Relaxed structures from a DFT study of these cases:
- a Si dangling bond (backed by three Si) with added H near the interface of HfO2/SiO2 on Si(001) (model 2)
- a Si dangling bond (backed by three Si) near the interface of HfO2/SiO2 on Si(001) (model 2)

They can include metastable forms and reference structures, such as a clean host or a free molecule. Learned potentials proposed many of the starting structures, and made any amorphous part.

A periodic cell (H5Hf33O130Si122, net moment 1 μB), relaxed in HSE06:
290
Lattice="10.8885 0 0 0 10.8885 0 -0.2638 -0.329 39.0348" pbc="T T T"
O 7.965 7.984 0.212
O 2.746 8.071 0.287
O 2.679 2.579 0.371
Si 1.656 6.899 0.617
Si 9.03 9.176 0.57
Si 1.587 1.427 0.739
Si 7.366 1.631 0.658
Si 8.978 3.44 0.745
Si 6.847 6.884 0.682
Si 3.757 3.715 0.813
Si 3.852 9.192 0.755
Si 10.782 8.028 1.75
Si 5.473 2.525 1.867
Si 8.031 5.244 1.92
Si 10.781 2.529 1.965
Si 2.676 10.73 2.046
Si 2.627 5.313 2.081
Si 5.379 8.034 2.089
Si 8.103 10.759 2.053
Si 9.467 6.644 3.209
Si 4.098 1.206 3.315
Si 1.213 3.939 3.346
Si 6.701 3.922 3.33
Si 1.226 9.342 3.271
Si 9.529 1.15 3.396
Si 4.034 6.631 3.41
Si 6.71 9.435 3.408
Si 2.671 2.576 4.636
Si 8.127 8.011 4.641
Si 8.103 2.555 4.661
Si 5.374 5.255 4.736
Si 10.767 5.311 4.674
Si 2.611 8.008 4.663
Si 10.85 10.678 4.734
Si 5.352 10.755 4.759
Si 1.334 1.194 6.02
Si 9.43 3.935 6.036
Si 1.271 6.639 6.026
Si 6.758 6.649 6.023
Si 3.974 9.358 6.048
Si 6.743 1.224 6.056
Si 3.994 3.912 6.069
Si 9.463 9.347 6.075
Si -0.047 2.573 7.35
Si 5.389 2.575 7.414
Si 2.634 5.295 7.395
Si 8.089 5.297 7.406
Si 5.369 7.995 7.378
Si 10.837 7.986 7.416
Si 2.66 10.736 7.413
Si 8.09 10.743 7.404
Si 4.035 1.196 8.747
Si 9.438 1.269 8.723
Si 1.282 3.926 8.743
Si 6.732 9.35 8.745
Si 6.731 3.954 8.783
Si 4.008 6.642 8.763
Si 9.454 6.643 8.768
Si 1.339 9.329 8.761
H 9.815 9.702 8.944
Si 10.663 10.597 10.027
Si 2.657 2.555 10.068
Si 8.129 2.619 10.126
Si 5.346 5.282 10.135
Si 10.787 5.26 10.107
Si 8.077 7.985 10.127
Si 5.37 10.701 10.09
Si 2.671 7.996 10.155
Si 1.247 1.162 11.321
Si 6.77 1.176 11.381
Si 4.007 3.89 11.479
Si 1.232 6.625 11.453
Si 6.722 6.631 11.496
Si 4.034 9.374 11.507
Si 9.474 3.954 11.561
Si 9.376 9.318 11.561
Si 2.572 10.76 12.732
Si 0.01 2.5 12.778
Si 5.442 2.49 12.752
Si 2.597 5.265 12.781
Si 8.044 5.294 12.926
Si 10.744 7.93 12.873
Si 5.42 8.028 12.873
Si 8.023 10.748 12.853
Si 3.958 1.24 14.065
Si 9.491 1.186 14.114
Si 3.993 6.618 14.091
Si 1.261 9.358 14.089
Si 1.361 3.832 14.206
Si 6.724 3.805 14.233
Si 6.659 9.478 14.32
Si 9.34 6.683 14.361
Si 4.946 4.88 15.302
Si 3.378 3.102 15.403
Si 10.534 4.917 15.368
Si 2.801 8.166 15.366
Si 10.652 10.538 15.429
Si 8.377 2.661 15.541
Si 4.865 10.533 15.525
Si 8.283 8.463 15.689
O 9.416 3.862 15.913
O 3.869 9.287 15.894
O 9.533 9.468 15.997
H 0.412 0.281 16.61
O 2.072 7.482 16.649
H 5.243 5.226 16.721
O 0.474 5.331 16.686
O 8.05 1.885 16.935
O 5.048 0.398 16.967
O 3.78 2.696 16.973
O 7.566 8.322 17.173
Si 1.185 6.471 17.519
Si 4.64 1.677 17.889
O -0.001 7.322 18.204
Si 7.602 1.453 18.433
O 2.131 5.63 18.535
O 7.568 10.705 18.503
O 6.077 2.058 18.579
Si 7.573 9.094 18.606
O 3.587 1.48 19.134
O 3.897 7.419 19.076
O 8.883 8.591 19.426
O 4.142 9.95 19.392
O 8.637 2.024 19.545
O 6.316 8.536 19.495
Si 10.335 7.885 19.599
Si 3.069 6.179 19.712
Si 4.743 8.539 19.87
Si 3.624 0.322 20.229
O 4.171 5.157 20.26
O 0.568 8.763 20.289
O 10.459 3.793 20.573
O 9.952 6.591 20.565
Si 9.639 2.39 20.805
O 6.774 5.792 20.777
O 2.214 -0.119 20.945
O 2.017 6.563 20.912
O 10.724 1.146 20.994
Si 5.411 5.106 21.295
O 4.236 8.369 21.419
O 4.575 0.67 21.471
O 5.568 3.559 21.683
Hf 8.253 6.705 21.698
Hf 1.948 8.504 21.721
Hf 0.237 5.235 21.825
O 6.978 10.469 21.753
Si 1.007 0.542 21.919
O 8.773 2.437 22.182
O 9.087 8.652 22.265
Si 5.667 0.208 22.525
O 6.807 7.945 22.639
Si 7.674 9.346 22.699
O 0.671 10.015 22.691
O 9.192 5.439 22.8
O 5.072 5.747 22.805
O 1.651 1.58 22.927
O 0.567 7.358 22.978
O -0.009 3.715 23.073
O 2.025 5.02 23.134
O 6.046 1.478 23.471
O 2.91 8.18 23.522
Hf 5.401 3.533 23.62
Hf 4.912 7.722 23.633
O 5.352 9.964 23.669
Hf 9.112 3.324 23.922
Hf 10.38 8.853 24.039
Hf 1.612 3.188 24.128
O 8.061 10.014 24.12
O 3.677 2.814 24.323
O 7.196 3.979 24.275
Hf 1.957 6.559 24.474
O 8.957 7.716 24.977
Hf 6.676 0.396 25.241
O -0.132 2.412 25.211
O 3.814 6.555 25.187
O 8.266 1.857 25.269
O 6.14 7.517 25.285
O 0.648 5.226 25.365
O 0.054 10.244 25.432
O 0.656 7.824 25.614
O 5.219 4.378 25.86
O 9.093 4.481 25.91
O 5.826 1.969 26.142
O 2.042 3.336 26.147
Hf 9.972 6.337 26.13
Hf 9.806 0.833 26.297
Hf 3.924 2.754 26.423
Hf 7.173 3.603 26.398
Hf 7.516 8.563 26.425
O 5.706 10.045 26.451
O 8.211 10.493 26.559
Hf 5.171 6.299 26.767
Hf 0.221 3.706 27.027
O 3.093 8.803 27.233
Hf 1.194 9.419 27.17
O 3.348 0.986 27.274
O 6.841 5.231 27.534
O 8.977 7.564 27.477
O 9.738 2.321 27.688
O 6.293 7.774 27.83
O 0.072 0.059 27.889
O 10.691 5.536 27.87
Hf 4.487 10.135 28.14
O 7.237 2.8 28.307
O 3.873 3.514 28.328
O 3.833 6.214 28.262
O 1.114 2.724 28.538
O 0.748 7.996 28.478
O 6.463 10.128 29.08
Hf 2.902 1.906 29.183
O 2.321 10.03 29.214
Hf 9.923 7.115 29.302
Hf 2.722 7.731 29.285
O 4.61 0.846 29.441
Hf 10.519 1.378 29.456
Hf 7.168 4.494 29.525
Hf 6.609 1.276 29.58
O 4.469 8.617 29.638
O 8.619 0.769 29.662
O 8.871 5.444 29.765
Hf 6.418 8.141 29.863
Hf 4.136 4.798 30.018
O 5.939 6.039 29.992
O 8.553 8.431 30.076
O 5.653 3.207 30.266
O 1.513 1.254 30.498
O 2.722 6.055 30.537
O 2.9 3.287 30.816
O 10.506 10.49 30.816
O 10.499 2.844 31.046
O -0.162 6.429 31.009
O 1.808 8.23 31.106
Hf 1.637 10.199 31.202
Hf 8.527 10.317 31.262
O 7.849 3.796 31.367
O 7.004 1.108 31.518
Hf 9.699 4.709 31.581
O 6.787 9.176 31.679
Hf 1.386 2.73 32.029
O 4.958 4.765 32.143
O 3.378 10.387 32.085
Hf 6.139 2.882 32.321
Hf 1.547 6.53 32.267
O 0.798 4.582 32.492
O 5.354 7.448 32.646
O 1.147 0.76 32.925
O 4.672 1.638 32.87
Si 6.183 8.753 33.138
Si 4.74 6.019 33.18
O 8.857 10.347 33.235
Si 4.197 0.164 33.29
O 9.012 5.363 33.296
O 3.173 6.228 33.378
O 0.577 7.594 33.615
O 5.33 9.98 33.75
O 6.557 3.328 34.187
O 7.399 8.444 34.171
Si 1.686 0.942 34.442
O 1.598 2.634 34.401
O 5.613 5.766 34.503
O 3.173 0.372 34.573
Si 8.549 9.54 34.605
Si 9.245 5.144 34.865
O 10.199 3.82 35.026
Si 0.032 7.644 35.114
Si 6.398 4.544 35.212
O 9.911 8.907 35.231
Si 0.808 3.575 35.549
O 10.026 6.368 35.538
O 0.772 0.41 35.648
O 7.879 4.971 35.695
O 1.633 4.912 35.789
O 7.91 10.4 35.839
O 1.324 7.547 36.127
O 5.49 4.264 36.517
Si 1.932 6.178 36.769
O 0.742 2.667 36.881
Si 0.246 1.128 37.012
O 3.549 6.186 36.954
O 9.538 1.074 37.114
Si 8.358 -0.022 37.314
Si 4.691 5.193 37.562
O 7.137 0.682 38.139
O 1.155 5.895 38.178
O 8.994 9.644 38.192
O 0.876 0.458 38.332
H 9.084 3.496 38.394
O 5.766 6.067 38.396
O 3.952 4.124 38.495
H 4.212 9.452 38.577
